Relaxed structures: amorphous SiO2/HfO2 with an oxide layer of 50% Ba and 50% Be

Each slab has the added oxide between SiO2 below and HfO2 above. Learned potentials melted, quenched and relaxed it. DFT then relaxed only its middle, for up to 12 steps.

A slab (Ba4Be4Hf24O104Si24), relaxed in r2SCAN:
160
Lattice="10.5 0 0 0 10.5 0 0 0 29" pbc="T T F"
O 2.996 5.014 5.323
O 5.366 3.873 5.724
O 5.246 6.572 5.664
Si 4.455 5.193 6.026
O 0.257 4.085 6.288
O 7.318 8.254 6.259
Si 1.819 4.564 6.391
O 7.016 1.911 6.463
O 10.146 8.079 6.613
Si 5.887 7.631 6.749
O 3.101 0.407 6.844
O 2.465 3.141 6.912
Si 5.922 2.995 6.984
O 4.772 8.794 7.002
O 1.563 6.036 7.054
Si 8.675 8.676 7.096
O 8.685 10.321 7.145
O 2.119 8.527 7.43
Si 8.118 1.306 7.497
Si 0.922 7.451 7.493
Si 3.167 1.871 7.592
O 9.255 2.443 7.608
Si 3.418 9.474 7.577
O 4.739 2.2 7.74
Si 10.026 3.853 7.741
O 4.248 5.209 7.684
O 6.521 4.073 8.075
O 9.201 5.213 8.141
O 6.17 6.789 8.122
O 8.483 7.932 8.522
Si 5.619 5.339 8.594
O 7.323 1.287 8.911
O 0.644 3.569 8.895
O 2.486 1.594 9.048
Si 9.276 6.598 9.04
O 0.328 7.123 8.987
O 3.622 9.763 9.18
O 5.358 5.319 10.163
Si 7.266 0.691 10.41
Si 1.095 3.865 10.412
O 8.595 6.235 10.448
O 2.219 5.031 10.486
O 6.052 10.09 10.511
Si 2.519 1.32 10.606
Si 4.431 10.06 10.611
O 8.671 10.452 10.741
O 4.071 1.138 10.973
O 1.739 0.062 11.24
O 1.733 2.601 11.248
O 10.322 4.281 11.331
O 1.984 7.509 11.267
O 7.119 1.991 11.364
Si 2.414 6.066 11.727
O 3.744 9.136 11.732
Si 5.38 5.331 11.768
Si 8.144 6.718 11.916
O 0.132 9.008 11.938
Si 1.918 9.015 11.963
Si 9.139 9.549 12.025
O 8.103 8.291 12.059
O 3.95 5.932 12.308
O 6.645 6.201 12.297
O 5.525 3.869 12.392
Si 6.556 2.631 12.736
Si 10.397 4.909 12.833
O 1.429 5.531 12.96
O 9.208 6.027 12.964
O 5.576 1.541 13.377
O 8.842 10.43 13.361
O 2.008 8.967 13.598
Ba 0.752 1.127 13.669
O 7.699 3.177 13.723
O 10.224 3.827 13.995
Be 9.002 2.914 14.481
O 3.749 0.464 14.887
Si 5.221 1.114 14.895
Be 1.21 9.011 14.898
O 7.307 8.043 15.039
Ba 4.611 8.378 14.993
Ba 3.165 4.122 15.118
Hf 8.212 9.701 15.218
O 6.333 0.037 15.343
O 10.212 8.959 15.275
Ba 7.728 5.682 15.42
O 9.433 1.962 15.575
O 1.729 1.961 15.847
O 5.182 2.431 15.842
O 5.14 5.761 15.838
Be 2.689 0.567 16.098
O 1.88 9.668 16.118
Hf 0.238 2.462 17.072
O 1.298 4.318 17.217
O 8.688 10.059 17.172
O 9.259 4.228 17.41
O 1.488 7.278 17.372
Hf 0.22 9.151 17.352
O 3.401 0.799 17.54
O 9.406 7.403 17.522
O 3.824 4.029 17.575
Hf 5.156 5.621 17.795
O 4.479 7.645 17.829
O 0.45 0.612 17.903
Hf 4.946 2.19 17.864
Hf 0.168 5.819 17.964
O 7.056 6.079 18.224
O 6.231 3.768 18.338
O 6.347 0.995 18.385
Be 5.169 8.773 18.731
Hf 8.044 0.308 18.948
O 6.679 8.948 18.938
Hf 8.051 4.059 19.008
Hf 2.723 7.58 19.044
Hf 2.221 0.637 19.135
O 1.283 2.499 19.099
Hf 2.521 4.056 19.12
Hf 8.106 7.578 19.084
O 1.505 9.2 19.079
O 8.843 2.213 19.341
O 1.45 5.801 19.47
O 3.833 2.3 19.607
O 9.23 5.733 19.588
O 3.993 5.75 19.55
O 9.28 9.219 19.578
O 4.005 9.269 19.61
O 2.752 0.517 21.216
O 8.003 0.517 21.206
O 2.753 3.996 21.215
O 8.004 3.995 21.207
O 2.765 7.506 21.212
O 8.016 7.506 21.202
O 0.033 0.508 21.412
O 5.281 0.508 21.411
O 0.033 4.001 21.413
O 5.282 4.001 21.411
O 0.043 7.504 21.403
O 5.292 7.505 21.399
Hf 4.165 2.255 21.702
Hf 9.416 2.254 21.696
Hf 4.177 5.754 21.693
Hf 9.429 5.752 21.689
Hf 4.176 9.255 21.695
Hf 9.429 9.255 21.687
Hf 1.506 0.505 22.803
Hf 6.76 0.506 22.794
Hf 1.508 4.001 22.802
Hf 6.76 4.001 22.795
Hf 1.514 7.503 22.796
Hf 6.766 7.504 22.787
O 0.359 2.254 23.225
O 2.803 2.256 23.184
O 5.611 2.256 23.224
O 8.053 2.256 23.175
O 0.37 5.757 23.22
O 2.811 5.753 23.166
O 5.621 5.759 23.216
O 8.061 5.753 23.157
O 0.369 9.251 23.218
O 2.81 9.257 23.167
O 5.622 9.252 23.217
O 8.061 9.257 23.156

A slab (Ba4Be4Hf24O104Si24), relaxed in r2SCAN:
160
Lattice="10.5 0 0 0 10.5 0 0 0 29" pbc="T T F"
O 10.183 8.895 5.33
O 0.717 1.18 5.553
O 9.416 6.224 5.601
O 10.373 3.712 5.678
O 4.187 0.811 6.047
O 7.665 4.291 5.95
Si 0.645 10.102 6.025
O 5.076 3.48 6.093
Si 9.2 7.764 6.096
O 7.568 8.087 6.149
O 2.51 2.918 6.229
O 2.205 9.547 6.18
Si 9.216 4.729 6.254
Si 0.905 2.618 6.355
O 4.89 8.663 6.503
Si 3.995 2.358 6.621
Si 6.223 4.49 6.698
O 5.842 6.102 6.66
Si 3.746 9.859 6.721
Si 6.169 7.696 6.958
O 10.27 10.38 7.358
O 9.73 7.758 7.63
O 9.373 4.705 7.884
O 0.59 2.769 7.975
O 4.166 2.169 8.242
O 6.368 3.982 8.226
O 3.679 10.112 8.341
Si 9.988 9.17 8.372
O 6.127 0.39 8.523
O 6.428 7.874 8.582
Si 10.389 3.931 8.897
Si 4.596 0.791 9.004
O 0.977 9.071 8.992
O 8.571 9.499 9.049
O 4.916 5.742 9.257
Si 7.421 0.033 9.44
O 8.249 1.405 9.409
O 0.943 4.989 9.55
Si 6.081 4.527 9.745
Si 5.896 6.906 9.736
O 9.632 3.393 10.208
O 7.073 5.821 10.244
O 4.293 1.108 10.553
Si 8.472 2.372 10.648
O 7.052 3.229 10.75
Si 0.974 8.87 10.656
O 0.548 7.296 10.878
O 5.4 7.828 10.935
O 6.796 10.118 10.885
O 5.016 4.164 11.041
Si 1.101 5.755 10.988
O 10.363 9.892 11.139
O 2.717 5.787 11.323
O 2.363 9.021 11.54
O 2.856 3.204 11.8
Si 6.071 9.007 11.829
Si 3.796 1.847 11.903
Si 3.677 4.645 11.884
O 8.938 1.588 11.971
Be 6.117 3.369 12.079
Be 9.574 0.123 12.207
O 0.286 5.104 12.195
Ba 8.503 6.325 12.483
O 4.759 9.616 12.6
O 2.798 0.829 12.685
O 5.057 2.295 12.821
Si 3.134 9.712 12.788
O 7.096 8.422 12.88
O 6.754 4.391 13.076
Ba 0.478 2.86 13.403
O 4.236 5.032 13.366
O 9.795 10.081 13.596
Si 5.668 4.768 14.213
O 2.852 9.364 14.346
Be 4.444 2.411 14.56
O 2.835 2.669 14.891
Si 9.753 0.095 15.103
O 6.096 6.054 15.057
Ba 6.029 9.092 15.147
O 8.447 1.068 15.231
O 5.438 3.467 15.178
O 4.849 1.041 15.252
O 0.765 0.717 15.409
O 0.514 4.555 15.562
Hf 2.831 0.659 15.715
O 8.047 3.602 15.892
Hf 6.839 2.015 16.064
Ba 1.692 7.524 16.15
O 9.538 9.249 16.092
Hf 2.029 3.709 16.579
Be 6.297 6.19 16.566
O 3.1 5.364 16.941
Hf 9.435 4.363 16.993
O 6.777 0.174 17.069
O 6.15 7.592 17.112
O 3.193 9.895 17.243
O 2.957 1.968 17.31
O 0.255 2.93 17.454
O 9.942 6.253 17.458
Si 9.604 9.493 17.724
O 6.818 5.327 17.752
O 9.769 0.555 17.881
O 6.5 2.437 18.085
O 0.443 8.717 18.284
O 3.172 7.588 18.416
O 8.434 8.737 18.613
O 2.067 3.967 18.807
Hf 6.591 0.506 18.935
O 8.764 3.668 18.899
Hf 3.261 5.624 18.947
Hf 6.678 7.448 18.98
Hf 10.076 2.032 19.143
Hf 3.544 9.314 19.067
Hf 3.199 2.398 19.238
Hf 6.688 4.105 19.238
Hf 10.126 7.112 19.203
O 5.519 9.152 19.212
O 4.626 3.888 19.309
O 4.674 0.951 19.663
O 1.467 1.26 19.732
O 1.367 6.292 19.742
O 5.136 6.303 19.725
O 8.312 1.084 19.802
O 8.279 6.329 19.767
O 3.148 2.442 21.355
O 6.647 2.439 21.356
O 10.154 2.444 21.357
O 3.147 7.692 21.354
O 6.651 7.688 21.352
O 10.158 7.694 21.355
O 6.647 5.162 21.549
O 10.148 5.165 21.549
O 6.648 10.412 21.549
O 3.145 5.164 21.552
O 3.149 10.415 21.555
O 10.15 10.415 21.554
Hf 1.399 1.03 21.842
Hf 4.898 1.028 21.84
Hf 8.398 1.026 21.841
Hf 1.397 6.281 21.838
Hf 4.896 6.276 21.834
Hf 8.397 6.277 21.836
Hf 3.144 3.691 22.941
Hf 6.645 3.69 22.941
Hf 10.148 3.693 22.941
Hf 3.149 8.94 22.941
Hf 6.648 8.938 22.939
Hf 10.151 8.943 22.943
O 1.398 2.4 23.314
O 4.896 2.395 23.314
O 8.394 2.395 23.312
O 1.398 7.648 23.314
O 4.899 7.643 23.308
O 8.399 7.645 23.308
O 1.394 4.842 23.367
O 4.896 4.836 23.362
O 8.396 4.838 23.363
O 1.4 10.09 23.371
O 4.9 10.085 23.366
O 8.396 10.087 23.366

A slab (Ba4Be4Hf24O104Si24), relaxed in r2SCAN:
160
Lattice="10.5 0 0 0 10.5 0 0 0 29" pbc="T T F"
O 1.71 0.561 5.411
O 2.025 3.406 5.538
O 8.828 3.955 5.849
O 2.77 6.049 5.801
O 9.518 6.581 5.791
O 4.935 7.755 5.914
O 2.35 8.626 5.919
O 10.242 9.147 5.885
Si 1.447 2 6.132
O 10.325 1.927 6.255
Si 1.227 9.735 6.254
O 7.623 1.511 6.359
Si 3.375 7.465 6.369
Si 2.111 4.739 6.515
O 7.717 8.217 6.465
Si 8.882 2.516 6.627
Si 9.522 5.212 6.633
Si 9.323 7.994 6.573
Si 6.15 8.318 6.885
O 0.576 4.932 7.013
O 5.924 9.937 6.978
Si 6.875 0.625 7.526
O 2.175 1.933 7.589
O 3.033 4.495 7.81
O 1.116 10.161 7.844
O 8.635 5.38 8.001
O 3.365 7.484 7.995
O 9.944 7.774 8.079
O 8.842 2.826 8.224
O 5.944 7.46 8.265
O 8.086 10.448 8.371
O 5.98 1.523 8.518
Si 1.67 0.915 8.741
Si 8.258 4.146 8.976
Si 4.543 7.228 9.084
O 6.67 3.954 9.199
Si 3.227 4.463 9.388
O 0.582 1.874 9.571
Si 5.687 2.72 9.571
O 4.155 3.168 9.635
Si 10.228 8.077 9.613
O 4.133 5.789 9.775
O 2.742 0.535 9.93
O 9.459 4.079 10.127
O 1.754 4.255 10.077
O 4.416 8.395 10.124
O 9.684 9.52 10.101
Si 8.22 10.194 10.051
O 1.268 8.076 10.151
Si 0.417 3.305 10.342
O 9.47 6.905 10.441
O 7.195 9.206 10.87
O 8.233 1.017 11
O 6.073 2.375 11.071
Si 2.982 0.431 11.582
Si 1.517 8.402 11.731
Si 4.316 8.375 11.71
Si 7.271 1.866 12.024
O 0.372 3.091 11.972
O 4.229 9.946 12.029
O 1.671 9.994 12.048
Si 9.504 6.837 12.051
O 2.914 7.696 12.207
O 5.601 7.685 12.342
O 3.373 1.717 12.43
Si 6.985 8.566 12.411
O 8.255 3.045 12.598
O 9.619 5.347 12.571
O 8.198 7.516 12.649
O 0.279 7.758 12.57
Si 9.695 3.759 12.896
O 6.373 1.322 13.233
Be 4.811 2.021 13.228
O 6.953 9.478 13.679
O 4.884 3.26 14.012
O 10.072 3.724 14.445
Ba 2.531 3.678 14.466
Be 6.457 0.244 14.645
Ba 9.387 9.209 14.907
Ba 3.236 8.943 15.082
Ba 7.024 3.378 15.204
O 1.345 6.052 15.311
O 4.953 0.425 15.365
O 8.405 6.299 15.523
O 7.664 0.557 15.651
O 1.156 10.36 15.679
Hf 10.051 5.383 15.768
O 3.979 6.62 15.831
Be 2.553 6.061 16.308
O 3.051 4.581 16.962
O 9.146 4.251 17.097
O 2.637 1.93 17.236
Hf 4.546 0.937 17.279
O 6.234 4.793 17.297
O 9.49 9.712 17.272
Hf 0.973 0.633 17.446
O 6.273 2.156 17.356
O 9.763 1.768 17.481
O 6.359 7.305 17.452
Hf 4.627 6.032 17.598
O 9.99 6.75 17.58
Hf 7.944 0.658 17.696
Hf 7.929 5.949 17.726
O 2.297 6.898 17.673
O 3.305 9.8 17.654
O 5.988 10.189 17.959
Be 0.893 6.218 18.361
Hf 2.689 3.448 18.711
O 0.9 4.648 18.666
Hf 9.727 3.304 18.878
Hf 6.179 3.429 18.947
Hf 2.591 8.445 18.935
Hf 9.734 8.544 18.891
O 0.968 9.729 18.923
Hf 6.39 8.582 18.991
O 4.417 4.614 19.137
O 7.943 4.586 19.233
O 8.07 9.752 19.245
O 4.447 2.035 19.255
O 7.941 2.041 19.347
O 4.488 7.54 19.281
O 1.006 2.15 19.35
O 8.036 7.26 19.363
O 0.884 7.284 19.532
O 9.706 3.229 21.047
O 2.72 8.474 21.048
O 9.711 8.475 21.043
O 2.712 3.225 21.053
O 6.212 3.233 21.058
O 6.227 8.481 21.052
O 2.719 0.698 21.24
O 6.217 0.702 21.247
O 9.713 0.702 21.237
O 2.717 5.947 21.249
O 9.716 5.947 21.245
O 6.216 5.953 21.255
Hf 0.965 1.814 21.526
Hf 4.467 1.817 21.539
Hf 7.965 1.821 21.532
Hf 0.966 7.06 21.53
Hf 4.467 7.065 21.537
Hf 7.969 7.068 21.534
Hf 2.713 4.476 22.64
Hf 6.214 4.482 22.645
Hf 9.712 4.477 22.637
Hf 2.718 9.728 22.631
Hf 6.222 9.73 22.637
Hf 9.717 9.729 22.627
O 0.957 3.18 23.002
O 4.46 3.183 23.014
O 7.965 3.187 23.01
O 0.966 8.432 22.996
O 4.472 8.433 23.007
O 7.976 8.437 23.009
O 0.968 0.374 23.051
O 4.467 0.374 23.061
O 7.97 0.38 23.059
O 0.964 5.623 23.064
O 4.461 5.626 23.069
O 7.966 5.631 23.066

A slab (Ba4Be4Hf24O104Si24), relaxed in r2SCAN:
160
Lattice="10.5 0 0 0 10.5 0 0 0 29" pbc="T T F"
O 8.546 9.016 5.342
O 9.991 1.163 5.539
O 8.214 6.169 5.572
O 1.482 3.083 5.968
O 9.409 3.753 5.985
Si 7.879 7.685 6.106
Si 9.007 10.452 6.094
O 6.736 4.058 6.168
O 7.59 0.715 6.311
Si 10.462 2.546 6.329
O 2.165 5.665 6.251
O 6.249 7.796 6.261
Si 8.198 4.75 6.415
O 4.088 3.887 6.588
O 3.49 7.952 6.555
Si 2.477 4.132 6.736
O 5.176 10.099 6.777
Si 4.969 8.501 6.999
Si 2.273 7.023 7.149
Si 5.566 3.624 7.217
O 0.841 7.789 7.199
Si 6.334 0.602 7.329
O 9.816 9.944 7.419
O 5.664 2.043 7.529
O 8.616 7.689 7.544
O 10.492 2.224 7.911
Si 10.016 8.405 7.92
O 8.33 4.993 8.032
O 2.137 4.033 8.321
O 2.501 1.492 8.417
O 5.89 4.426 8.616
O 4.992 8.235 8.588
O 6.987 0.029 8.694
O 2.608 6.528 8.674
Si 0.928 1.444 8.961
Si 2.594 2.871 9.335
Si 7.31 4.896 9.296
Si 3.606 7.687 9.469
O 10.355 8.164 9.476
O 0.531 0.059 9.557
O 2.474 8.826 9.889
O 7.236 6.286 10.119
O 1.253 2.483 10.195
Si 0.915 9.15 10.21
O 3.856 2.989 10.297
O 7.946 3.803 10.308
Si 6.945 10.452 10.341
O 6.446 1.396 10.91
O 4.254 7.288 10.896
O 8.436 10.132 10.895
O 5.918 9.352 10.966
O 10.251 4.04 11.624
Si 7.649 6.634 11.656
O 0.394 9.272 11.741
Si 8.669 3.949 11.761
O 8.802 7.72 11.818
Si 3.774 3.181 11.912
Si 5.211 8.208 11.884
Si 9.238 9.273 12.051
O 5.371 3.51 12.231
O 2.551 4.207 12.193
Si 6.449 2.238 12.284
O 8.118 5.314 12.448
O 6.344 7.166 12.438
O 7.952 2.764 12.652
Si 0.948 4.119 12.767
O 3.521 1.914 12.888
O 4.481 8.648 13.216
O 5.973 1.302 13.533
O 0.774 5.522 13.494
O 9.054 9.739 13.538
O 0.66 2.804 13.65
Si 4.444 1.457 14.182
Ba 1.025 10.473 14.385
Ba 3.915 6.015 14.496
Be 4.693 9.41 14.562
O 3.734 0.126 14.678
Be 0.929 6.44 14.66
O 1.906 7.62 14.83
Be 0.819 3.233 15.138
Ba 8.079 7.81 15.21
O 4.699 2.474 15.407
O 2.247 3.794 15.355
O 5.746 9.288 15.638
O 6.099 6.108 15.704
Ba 7.594 2.421 15.857
O 0.199 6.349 16.034
O 10.29 2.798 16.167
Be 1.124 7.854 16.162
O 0.113 9.063 16.292
Hf 3.299 3.065 16.797
O 4.124 4.809 17.36
O 2.126 1.429 17.464
O 7.014 0.532 17.605
O 6.915 4.212 17.637
Hf 5.798 5.957 17.593
O 7.102 7.834 17.632
Hf 5.742 9.397 17.635
O 1.762 7.726 17.705
O 4.522 7.681 17.685
O 1.739 4.149 17.942
O 9.912 0.655 17.979
Hf 0.505 5.88 17.958
Hf 0.222 2.563 18.14
Hf 0.168 9.301 18.294
O 9.652 4.535 18.39
O 9.759 7.379 18.54
O 4.075 9.874 18.811
O 3.944 2.663 18.944
Hf 3.167 7.874 19.166
Hf 8.101 0.729 19.303
Hf 2.917 0.981 19.317
Hf 7.88 4.029 19.345
Hf 3.159 4.543 19.435
Hf 8.016 7.842 19.424
O 9.181 2.44 19.456
O 4.253 6.14 19.631
O 1.641 6.034 19.748
O 7.064 5.989 19.696
O 6.678 9.427 19.746
O 9.198 9.505 19.677
O 1.656 9.566 19.686
O 1.436 2.352 19.862
O 6.766 2.406 19.872
O 2.717 0.741 21.451
O 7.969 0.743 21.46
O 2.716 4.245 21.453
O 7.966 4.246 21.46
O 2.718 7.743 21.451
O 7.969 7.742 21.459
O 0.188 4.248 21.648
O 0.191 7.747 21.65
O 0.19 0.748 21.651
O 5.442 0.75 21.651
O 5.441 4.249 21.651
O 5.442 7.749 21.653
Hf 1.304 2.499 21.936
Hf 6.556 2.499 21.943
Hf 1.305 5.998 21.936
Hf 6.556 5.999 21.945
Hf 1.306 9.498 21.936
Hf 6.557 9.499 21.944
Hf 3.969 0.747 23.036
Hf 9.221 0.747 23.043
Hf 3.969 4.247 23.037
Hf 9.221 4.247 23.042
Hf 3.969 7.748 23.038
Hf 9.221 7.747 23.042
O 2.674 2.496 23.407
O 7.926 2.499 23.416
O 2.676 5.999 23.408
O 7.926 5.999 23.418
O 2.676 9.495 23.409
O 7.928 9.495 23.417
O 5.115 2.498 23.464
O 10.367 2.499 23.464
O 5.116 5.997 23.465
O 10.369 5.997 23.463
O 5.116 9.5 23.464
O 10.368 9.499 23.463

A slab (Ba4Be4Hf24O104Si24), relaxed in r2SCAN:
160
Lattice="10.5 0 0 0 10.5 0 0 0 29" pbc="T T F"
O 1.194 2.421 5.346
O 9.444 0.815 5.705
O 1.853 4.984 5.728
O 3.773 2.955 5.771
O 1.628 7.661 5.823
O 3.962 6.274 6.049
O 5.391 8.342 5.979
O 7.312 9.922 6.004
O 5.031 0.62 6.119
Si 2.246 3.444 6.063
O 1.341 10.381 6.124
Si 0.433 1.247 6.167
O 9.752 8.802 6.294
Si 2.404 6.354 6.418
O 6.418 5.698 6.55
Si 0.856 8.887 6.562
Si 5.823 9.786 6.593
Si 8.786 10.09 6.557
Si 4.861 2.137 6.678
O 6.269 3.005 6.69
Si 5.295 6.881 6.693
Si 6.443 4.4 7.542
O 0.125 1.775 7.671
O 2.088 3.343 7.662
O 2.34 6.485 8.047
O 4.353 1.982 8.229
O 1.108 8.76 8.159
O 5.719 9.681 8.222
O 8.699 10.322 8.172
O 5.27 7.155 8.295
O 5.158 4.375 8.538
O 7.704 4.504 8.573
Si 0.986 2.712 8.65
Si 1.553 7.498 9.061
Si 5.941 8.342 9.15
Si 4.301 3.231 9.29
O 0.121 3.906 9.298
O 7.567 8.423 9.539
O 0.305 6.647 9.616
Si 8.559 9.769 9.67
O 1.347 1.627 9.824
O 3.037 4.122 9.869
Si 7.765 4.35 10.236
O 2.528 8.085 10.171
Si 0.042 5.193 10.271
O 10.108 9.841 10.254
O 4.833 2.51 10.632
O 5.171 8.205 10.568
O 7.733 0.229 10.683
O 7.871 2.804 10.658
O 9.033 5.206 10.781
Si 0.546 0.6 10.873
O 6.526 4.978 11.11
Si 3.715 7.82 11.236
Si 2.753 4.796 11.322
O 1.146 5.056 11.48
Si 8.275 1.516 11.58
O 9.919 1.523 11.622
O 3.532 6.205 11.578
O 1.635 0.081 11.895
Si 4.382 2.567 12.184
Be 3.047 10.338 12.35
O 3.12 3.635 12.402
O 3.621 8.882 12.424
O 4.026 1.094 12.732
Si 6.414 4.726 12.732
O 7.721 1.315 13.046
O 5.555 3.331 12.987
O 5.645 5.991 13.448
O 7.818 4.533 13.477
Ba 6.208 9.704 13.46
Ba 1.22 5.654 14.804
Be 7.475 4.207 14.912
Ba 9.455 1.503 15.146
Si 5.355 5.952 15.09
O 4.261 9.717 15.082
O 3.773 6.245 15.341
O 9.632 8.978 15.358
Ba 3.522 1.721 15.472
O 6.043 4.531 15.538
O 1.711 7.997 15.655
O 6.005 7.244 15.858
O 7.335 10.338 15.886
O 1.186 0.096 16.027
O 1.531 3.543 15.96
O 8.291 3.558 15.968
Si 0.586 9.081 16.082
Hf 3.863 8.263 16.172
Be 8.324 9.2 16.155
O 5.332 1.762 17.579
Hf 7.076 3.791 17.55
O 8.139 5.618 17.615
O 8.047 8.678 17.592
O 5.359 8.791 17.745
O 0.231 8.985 17.723
O 2.901 9.252 17.68
O 2.646 1.812 17.846
O 7.842 1.846 17.796
Hf 6.72 0.176 17.866
O 0.065 1.819 17.858
Hf 1.328 3.477 17.914
O 5.601 5.357 17.92
O 0.654 5.497 17.982
Hf 6.753 7.101 18.08
Hf 1.496 0.188 18.243
Be 1.409 6.627 18.82
O 2.976 3.896 19.024
O 2.93 6.905 18.986
Hf 4.17 1.911 19.263
Hf 9.204 1.891 19.338
O 8.204 3.751 19.296
Hf 9.416 5.433 19.261
Hf 9.354 8.845 19.297
Hf 4.056 8.945 19.339
O 8.156 0.01 19.382
Hf 4.272 5.349 19.385
O 8.203 7.146 19.6
O 5.441 0.12 19.665
O 2.919 0.155 19.73
O 0.158 0.082 19.807
O 5.394 3.539 19.818
O 0.156 3.603 19.759
O 0.29 7.166 19.783
O 5.447 7.19 19.778
O 4.284 1.875 21.442
O 9.534 1.876 21.44
O 4.283 5.378 21.441
O 9.533 5.378 21.439
O 4.282 8.875 21.439
O 9.533 8.878 21.439
O 1.562 1.869 21.636
O 6.811 1.87 21.637
O 1.561 5.367 21.636
O 6.812 5.368 21.638
O 1.561 8.869 21.636
O 6.811 8.869 21.635
Hf 0.448 0.119 21.925
Hf 5.698 0.118 21.924
Hf 0.449 3.619 21.924
Hf 5.699 3.62 21.925
Hf 0.449 7.119 21.922
Hf 5.699 7.119 21.924
Hf 3.034 1.868 23.026
Hf 8.285 1.869 23.026
Hf 3.034 5.368 23.025
Hf 8.285 5.369 23.024
Hf 3.034 8.867 23.024
Hf 8.284 8.869 23.025
O 4.33 0.12 23.396
O 7.139 0.119 23.449
O 9.58 0.124 23.398
O 4.329 3.623 23.397
O 9.58 3.624 23.395
O 1.889 7.117 23.448
O 4.33 7.123 23.397
O 7.14 7.119 23.45
O 9.58 7.124 23.395
O 1.889 0.118 23.45
O 1.888 3.618 23.451
O 7.139 3.619 23.453

A slab (Ba4Be4Hf24O104Si24), relaxed in r2SCAN:
160
Lattice="10.5 0 0 0 10.5 0 0 0 29" pbc="T T F"
O 4.05 3.231 5.413
O 6.595 4.036 5.486
O 1.349 4.02 5.666
O 7.47 6.649 5.677
O 6.12 1.372 5.823
O 5.039 7.69 5.832
O 3.249 5.728 5.896
Si 5.555 2.891 5.998
O 6.96 9.418 6.033
Si 2.902 4.169 6.146
O 9.084 4.483 6.085
Si 7.578 5.099 6.25
Si 6.583 7.89 6.313
O 8.576 0.774 6.505
Si 0.034 3.964 6.65
Si 3.808 7.034 6.66
Si 7.029 0.372 6.759
O 2.605 8.134 6.77
O 0.008 2.388 7.038
O 0.534 10.145 7.002
Si 9.966 0.881 7.315
O 5.448 2.96 7.605
O 2.979 3.756 7.737
Si 1.488 8.949 7.656
O 0.316 5.029 7.842
O 6.995 5.216 7.786
O 6.71 7.757 7.937
O 4.504 6.445 8.034
O 0.514 7.755 8.212
O 6.599 0.377 8.384
Si 6.077 6.374 8.504
Si 4.164 3.02 8.561
O 2.411 9.719 8.742
O 9.461 0.794 8.844
Si 0.559 6.25 8.853
O 3.743 1.508 8.97
O 2.021 6.136 9.598
Si 2.672 0.529 9.694
O 4.433 3.863 9.862
Si 6.653 10.193 9.853
O 1.29 1.341 9.977
O 9.92 6.26 9.982
O 5.95 6.073 10.089
O 7.92 9.18 10.178
O 5.33 9.272 10.221
Si 10.192 1.173 10.267
Si 5.054 4.938 10.85
O 6.737 0.919 10.858
O 9.603 2.55 10.931
Si 2.545 6.54 11.088
O 3.253 0.041 11.154
O 3.205 7.998 11.193
O 10.041 10.369 11.246
Si 4.228 9.235 11.408
Si 8.796 9.323 11.539
O 3.731 5.542 11.612
Si 10.085 6.444 11.579
O 6.062 4.111 11.76
O 1.185 6.475 12.003
O 9.405 7.866 12.011
O 9.413 5.11 12.182
Be 6.929 0.627 12.304
Si 9.503 3.452 12.316
O 7.936 10.012 12.735
O 4.868 9.178 12.911
Si 6.389 3.215 13.054
O 8.037 3.205 13.069
O 6.12 1.605 13.199
O 0.144 3.091 13.335
O 5.418 3.79 14.195
Ba 1.897 10.478 14.528
Ba 2.246 3.922 14.636
Si 4.979 9.389 14.596
O 4.474 0.427 14.775
Be 5.681 1.414 14.754
Be 5.411 5.008 15.138
O 3.765 8.42 15.201
Ba 8.642 10.337 15.327
Ba 8.897 4.177 15.44
O 4.038 5.766 15.362
O 6.324 9.084 15.403
O 6.718 1.761 15.784
O 1.15 1.901 15.769
O 6.663 5.429 15.837
O 0.675 5.686 15.793
O 0.604 8.645 15.774
Be 0.405 7.162 16.099
Si 3.841 7.117 16.194
O 2.582 7.125 17.28
O 5.03 7.27 17.312
O 10.284 0.192 17.516
O 5.141 3.647 17.531
O 7.648 0.043 17.623
O 2.346 0.097 17.579
O 5.133 0.153 17.617
O 10.331 3.645 17.566
O 2.374 3.726 17.559
O 7.669 3.673 17.671
O 7.587 7.228 17.691
O 10.467 7.16 17.657
Hf 1.069 1.905 17.754
Hf 6.298 1.913 17.792
Hf 6.392 5.36 17.821
Hf 0.996 5.29 17.892
Hf 6.318 8.957 17.884
Hf 0.95 9.061 17.863
Hf 3.715 0.188 19.097
Hf 3.738 3.658 19.072
Hf 8.941 0.194 19.166
Hf 8.977 3.616 19.189
O 4.816 5.494 19.218
Hf 3.677 7.177 19.18
Hf 8.94 7.165 19.163
O 4.816 1.928 19.324
O 10.094 1.897 19.34
O 4.833 8.851 19.326
O 10.061 5.387 19.357
O 10.045 8.948 19.352
O 2.321 1.917 19.505
O 7.534 1.881 19.539
O 2.277 5.508 19.53
O 2.263 8.811 19.51
O 7.553 5.421 19.58
O 7.509 8.934 19.601
O 3.422 0.166 21.247
O 8.671 0.167 21.24
O 3.419 3.662 21.247
O 8.669 3.663 21.242
O 3.417 7.16 21.241
O 8.667 7.162 21.236
O 0.892 0.165 21.441
O 6.139 0.161 21.437
O 0.889 3.663 21.441
O 6.138 3.66 21.44
O 0.886 7.163 21.43
O 6.137 7.162 21.43
Hf 2.006 1.915 21.732
Hf 7.255 1.912 21.724
Hf 2.003 5.415 21.725
Hf 7.253 5.412 21.719
Hf 2.003 8.912 21.723
Hf 7.253 8.912 21.717
Hf 4.668 0.159 22.832
Hf 9.917 0.162 22.828
Hf 4.667 3.661 22.833
Hf 9.914 3.663 22.83
Hf 4.666 7.16 22.825
Hf 9.914 7.162 22.822
O 3.369 1.915 23.211
O 8.617 1.915 23.202
O 0.559 5.415 23.249
O 3.367 5.415 23.203
O 5.811 5.413 23.247
O 8.616 5.418 23.198
O 0.561 8.91 23.247
O 3.369 8.911 23.197
O 5.812 8.908 23.247
O 8.618 8.913 23.192
O 0.56 1.913 23.255
O 5.812 1.909 23.251
